Relaxed point defects in Tl3HgRu4O14 (R-3m)

Each is one defect in a periodic cell, named by the atoms that it adds and removes. Nearby atoms may have rearranged, and its site needn't be the most stable one. Unless it was free, the lattice is the bulk crystal's, which may come from another functional.

One O vacancy (Hg4O55Ru16Tl12, net moment 16.5 μB), relaxed in r2SCAN:
87
Lattice="-0.0146 -8.3974 -5.8377 7.2504 -4.186 -11.6754 7.2534 -12.5936 0.0145" pbc="T T T"
O 12.216 -22.279 -15.053
O 8.595 -16.009 -15.052
Ru 9.056 -17.839 -14.577
Ru 12.686 -17.835 -14.572
Hg 7.244 -8.393 -14.575
O 8.665 -13.409 -14.221
O 7.247 -11.025 -14.247
O 12.276 -19.705 -14.1
O 10.871 -17.309 -14.102
O 4.932 -11.254 -12.79
O 8.7 -17.607 -12.667
O 13.033 -17.602 -12.664
O 7.218 -15.189 -12.745
O 9.483 -11.266 -12.745
O 10.834 -21.374 -12.646
O 10.927 -14.715 -12.461
O 7.293 -8.397 -12.456
Ru 7.245 -16.794 -11.661
Tl 10.877 -16.781 -11.665
Tl 9.005 -13.605 -11.653
Tl 12.692 -13.638 -11.665
Tl 5.44 -7.366 -11.672
Ru 7.249 -4.185 -11.673
Tl 9.052 -19.94 -11.636
Tl 5.541 -13.579 -11.603
Tl 7.251 -10.618 -11.603
O 10.834 -18.867 -10.863
O 13.043 -15.936 -10.663
O 7.269 -5.892 -10.694
O 8.693 -15.995 -10.628
O 10.919 -12.139 -10.628
O 5.034 -9.671 -10.63
O 9.519 -9.683 -10.587
O 8.618 -20.188 -9.166
O 10.857 -16.26 -9.215
O 5.829 -7.587 -9.228
O 5.032 -13.869 -9.07
O 9.384 -13.824 -9.107
O 7.247 -10.032 -9.07
Ru 12.686 -15.73 -8.754
Hg 7.243 -12.587 -8.817
Ru 7.254 -6.289 -8.77
Ru 7.243 -18.889 -8.734
Ru 5.432 -15.743 -8.739
Ru 9.047 -15.728 -8.738
Ru 3.619 -12.59 -8.736
Ru 10.865 -12.58 -8.738
Ru 1.801 -9.446 -8.74
Ru 5.433 -9.448 -8.736
Hg 3.626 -6.289 -8.738
O 5.906 -4.976 -8.409
O 8.658 -17.599 -8.262
O 7.241 -15.136 -8.325
O 5.097 -11.349 -8.325
O 9.449 -11.312 -8.325
O 3.626 -8.915 -8.28
O 1.412 -9.221 -6.861
O 7.215 -19.306 -6.826
O 5.054 -15.551 -6.829
O 9.383 -15.516 -6.808
O 3.602 -12.984 -6.809
O 5.766 -9.237 -6.809
O 3.653 -6.328 -6.618
O 7.292 -12.616 -6.489
Ru 3.622 -14.697 -5.824
Tl 7.25 -14.689 -5.798
Ru 10.866 -14.679 -5.82
Tl 5.439 -11.546 -5.813
Tl 3.613 -8.385 -5.848
Tl 1.834 -5.239 -5.834
O 7.212 -16.769 -5.025
O 3.569 -10.466 -5.042
O 1.472 -7.561 -4.857
O 5.094 -13.865 -4.811
O 9.448 -13.86 -4.784
O 7.275 -10.088 -4.811
O 3.627 -3.735 -4.792
O 5.88 -7.614 -4.75
O 3.631 -7.862 -3.377
O 2.22 -5.466 -3.39
O 7.248 -14.19 -3.329
O 5.823 -11.768 -3.337
Hg 3.625 -10.499 -2.906
Ru 1.808 -7.35 -2.933
O 5.895 -9.182 -2.427
O 2.268 -2.894 -2.442
Tl 1.803 -3.148 -0.01
